Relaxed surfaces of SiBeAl2N4 (Pmn21)

Miller indices refer to the conventional cell with roughly a = 6.0 Å, b = 5.2 Å, c = 4.8 Å. A slab's termination, or an adsorbate's site, needn't be the most stable one. Unless it was free, the lattice is the bulk crystal's, which may come from another functional.

A (110) slab (12 Al, 6 Be, 24 N and 6 Si atoms), relaxed in r2SCAN:
48
Lattice="4.8234 0 0 0 7.9312 0 0 0 24.9784" pbc="T T F"
N 0.716 7.426 7.012
Be 2.294 7.21 7.228
N 2.962 5.692 7.353
Al 4.744 5.888 7.418
N 0.563 2.186 7.978
N 3.093 0.537 8.143
Al 2.346 2.197 8.078
Si 0.042 0.559 8.151
N 0.665 5.112 8.914
Si 2.416 5.103 8.864
Al 0.018 3.414 9.237
N 2.959 3.465 9.235
N 0.519 7.904 9.804
Al 2.42 7.884 9.854
N 3.027 6.153 10.136
Be 4.806 6.208 10.187
Be 2.385 2.848 10.919
N 0.619 2.894 10.936
Al 0.012 1.147 11.181
N 2.934 1.134 11.233
N 0.522 5.591 11.825
Al 2.415 5.636 11.811
N 3.063 3.922 12.133
Si 4.812 3.948 12.157
N 0.651 0.598 12.845
Si 2.4 0.572 12.821
Al 0.003 6.814 13.167
N 2.933 6.86 13.153
N 0.523 3.385 13.745
Al 2.423 3.373 13.798
N 3.031 1.625 14.043
Be 4.797 1.671 14.059
Be 2.394 6.243 14.791
N 0.615 6.298 14.842
Al 0.009 4.567 15.124
N 2.93 4.546 15.175
N 0.547 1.054 15.743
Al 2.429 1.106 15.741
Si 0.005 7.348 16.115
N 3.077 7.339 16.064
N 0.681 3.983 16.835
Si 2.454 3.96 16.827
Al 4.757 2.323 16.9
N 2.975 2.333 17
Al 2.332 6.563 17.56
N 0.551 6.759 17.625
Be 4.706 5.24 17.75
N 3.127 5.025 17.967

A (010) slab (8 Al, 4 Be, 16 N and 4 Si atoms), relaxed in r2SCAN:
32
Lattice="4.8234 0 0 0 5.9988 0 0 0 22.7521" pbc="T T F"
N 3.126 2.999 7.041
N 3.093 0 7.079
Si 4.699 0 7.338
Be 4.645 2.999 7.308
N 0.566 1.471 7.841
Al 2.454 1.555 7.804
Al 2.454 4.443 7.804
N 0.566 4.528 7.841
N 2.935 1.525 9.708
Al 4.821 1.501 9.717
N 2.935 4.474 9.708
Al 4.821 4.498 9.717
Be 2.402 0 10.523
Si 2.417 2.999 10.508
N 0.62 0 10.605
N 0.664 2.999 10.55
N 3.031 2.999 12.147
Si 0.005 0 12.244
N 3.076 0 12.202
Be 4.814 2.999 12.229
N 0.524 1.475 13.045
Al 2.409 1.498 13.035
N 0.524 4.524 13.045
Al 2.409 4.5 13.035
Al 0.043 1.444 14.948
N 2.978 1.528 14.911
N 2.978 4.471 14.911
Al 0.043 4.555 14.948
Be 2.233 0 15.444
Si 2.287 2.999 15.414
N 0.714 0 15.711
N 0.681 2.999 15.673

A (100) slab (8 Al, 4 Be, 16 N and 4 Si atoms), relaxed in r2SCAN with the first 16 atoms held:
32
Lattice="4.8234 0 0 0 5.1883 0 0 0 24.458" pbc="T T F"
N 0.526 1.675 9.959
Al 2.42 1.7 10.003
Al 0.009 3.489 9.996
N 2.938 3.513 10.04
N 3.03 0.772 11.499
Be 4.804 0.825 11.499
Si 2.404 4.341 11.499
N 0.655 4.372 11.499
N 0.526 1.675 13.039
Al 2.42 1.7 12.996
Al 0.009 3.489 13.002
N 2.938 3.513 12.959
N 3.066 0.816 14.499
Si 4.815 0.847 14.499
N 0.618 4.416 14.499
Be 2.393 4.363 14.499
N 2.945 3.56 6.97
N 0.552 1.716 7.078
Al 2.34 1.897 7.145
Al 4.707 3.412 7.123
Be 2.396 4.385 8.389
N 3.065 0.83 8.46
Si 4.816 0.86 8.478
N 0.619 4.432 8.465
N 0.545 1.671 15.957
N 2.968 3.5 16.046
Al 2.442 1.717 16.057
Al 0.034 3.473 16.055
Be 4.734 0.659 17.245
Si 2.317 4.552 17.241
N 3.144 0.767 17.477
N 0.699 4.425 17.476

A (210) slab (16 Al, 8 Be, 32 N and 8 Si atoms), relaxed in r2SCAN:
64
Lattice="4.8234 0 0 0 11.9858 0 0 0 22.6998" pbc="T T F"
N 0.516 11.216 6.945
N 0.65 8.311 6.96
N 0.71 2.34 7.108
N 0.551 5.18 7.124
Al 2.265 11.266 7.144
Al 2.324 5.206 7.181
Si 2.242 8.282 7.289
Be 2.271 2.266 7.376
Be 4.765 9.772 7.354
N 2.983 6.828 7.698
N 3.056 9.691 7.737
Al 0.029 0.786 7.773
Si 0.04 3.692 7.835
N 3.091 3.696 7.834
Al 0.024 6.8 7.798
N 2.954 0.801 7.933
N 0.668 0.8 9.621
Si 2.407 0.769 9.636
N 0.523 3.714 9.583
Al 2.418 3.72 9.637
N 0.623 6.837 9.634
Al 2.451 9.744 9.646
Be 2.35 6.778 9.79
N 0.606 9.666 9.777
Be 0.003 2.209 10.428
N 3.05 2.167 10.422
Al 0.014 5.271 10.465
N 2.932 5.325 10.507
Si 0.021 8.234 10.48
N 3.083 8.188 10.456
Al 0.05 11.277 10.49
N 2.98 11.323 10.461
N 0.569 2.164 12.239
Al 2.462 2.21 12.21
N 0.672 5.299 12.244
Si 2.433 5.253 12.22
N 0.521 8.162 12.193
Al 2.426 8.216 12.235
N 0.638 11.32 12.277
Be 2.415 11.278 12.272
N 3.017 3.821 12.923
Be 4.762 6.709 12.91
N 3.08 0.701 13.078
Si 4.819 0.732 13.064
Al 0.039 3.743 13.053
N 3.035 6.65 13.065
Al 0.007 9.767 13.063
N 2.935 9.773 13.116
N 0.542 0.7 14.767
Al 2.44 0.715 14.926
Al 2.435 6.686 14.902
N 0.679 9.791 14.865
Si 2.452 9.795 14.865
N 0.644 3.796 14.963
N 0.571 6.659 15.001
Be 2.353 3.715 15.346
Be 4.682 11.221 15.324
Si 4.653 5.204 15.411
Al 4.735 8.281 15.519
Al 4.676 2.221 15.556
N 2.962 8.307 15.576
N 3.122 11.147 15.592
N 3.062 5.176 15.739
N 2.928 2.271 15.754

A (230) slab (28 Al, 14 Be, 56 N and 14 Si atoms), relaxed in r2SCAN:
112
Lattice="4.8234 0 0 0 20.7736 0 0 0 24.4922" pbc="T T F"
N 3.093 18.638 6.945
N 0.567 20.249 7.013
N 2.959 3.092 7.096
N 0.716 4.858 7.112
Al 4.737 3.28 7.204
Si 4.706 18.743 7.244
Al 2.347 20.245 7.168
Be 2.294 4.611 7.282
Si 0.04 5.677 8.441
N 3.091 5.652 8.425
N 3.125 15.973 8.443
Al 2.443 17.586 8.39
N 0.553 17.697 8.384
Al 0.009 0.497 8.522
N 2.957 0.54 8.493
N 0.664 2.204 8.502
Si 2.416 2.22 8.461
N 0.564 7.296 8.59
N 2.966 10.8 8.604
N 0.727 12.589 8.597
Al 2.347 7.304 8.681
Al 4.746 11.011 8.713
Be 4.65 16.062 8.721
Be 2.31 12.341 8.782
Al 2.441 15.1 9.842
N 3.02 2.989 9.92
N 0.514 4.766 9.947
Si 0.028 13.411 9.911
N 3.097 13.357 9.929
N 0.547 15.097 9.935
Be 4.799 3.045 9.992
Al 2.418 4.75 9.99
N 0.671 9.979 10.048
Si 2.421 9.985 10.002
N 2.92 18.611 10.009
Al 4.815 18.62 10.034
Al 0.018 8.267 10.063
N 2.959 8.293 10.078
Be 2.382 20.314 10.068
N 0.608 20.39 10.058
N 3.057 0.402 11.44
N 3.035 10.772 11.44
N 0.54 12.574 11.422
Si 4.806 0.421 11.476
N 0.515 2.101 11.465
Al 2.411 2.148 11.464
Al 0.011 5.669 11.526
Be 4.811 10.827 11.508
Al 2.437 12.545 11.484
Al 0.004 15.985 11.508
N 2.935 16.04 11.497
N 0.655 17.749 11.504
Si 2.411 17.706 11.464
N 2.934 5.626 11.579
N 0.62 7.422 11.63
Be 2.385 7.403 11.582
N 3.032 18.541 12.862
Be 4.797 18.561 12.91
N 0.523 20.338 12.914
Al 4.823 3.042 13.028
N 2.927 3.089 13.027
Si 2.395 4.769 13.016
N 3.066 8.215 12.988
Si 4.823 8.258 13.028
N 0.523 9.923 12.995
Al 2.416 9.978 12.985
Al 0.026 13.418 13.009
Be 2.4 15.136 12.984
Al 2.423 20.295 12.966
N 0.645 4.788 13.052
N 2.952 13.389 13.07
N 0.623 15.192 13.053
N 3.02 5.574 14.434
Be 4.794 5.65 14.424
N 3.083 15.985 14.444
N 0.547 17.671 14.414
Al 2.429 17.697 14.429
Al 0.007 0.44 14.502
N 2.926 0.424 14.545
Be 2.387 2.145 14.5
Al 2.403 7.343 14.458
N 0.509 7.353 14.483
Si 0.009 15.978 14.49
N 0.609 2.201 14.572
Al 0.029 10.863 14.65
N 2.958 10.866 14.557
N 0.685 12.606 14.563
Si 2.44 12.553 14.582
Be 4.722 13.623 15.711
Be 2.238 9.901 15.771
Al 2.334 14.952 15.779
Al 4.759 18.66 15.811
N 3.138 13.374 15.896
N 0.554 15.164 15.888
N 2.975 18.667 15.902
Si 0.004 2.97 16.032
N 3.076 2.986 15.991
N 0.546 4.65 16
Al 2.42 4.693 15.97
N 0.713 9.99 16.049
N 2.964 8.266 16.108
Al 0.032 8.378 16.102
N 0.679 20.312 16.067
Si 2.452 20.286 16.052
Be 4.706 0.579 17.211
Si 2.294 7.221 17.248
Al 2.326 1.91 17.288
Al 4.759 5.719 17.324
N 3.128 0.332 17.38
N 0.548 2.098 17.396
N 2.978 5.715 17.479
N 0.682 7.325 17.547
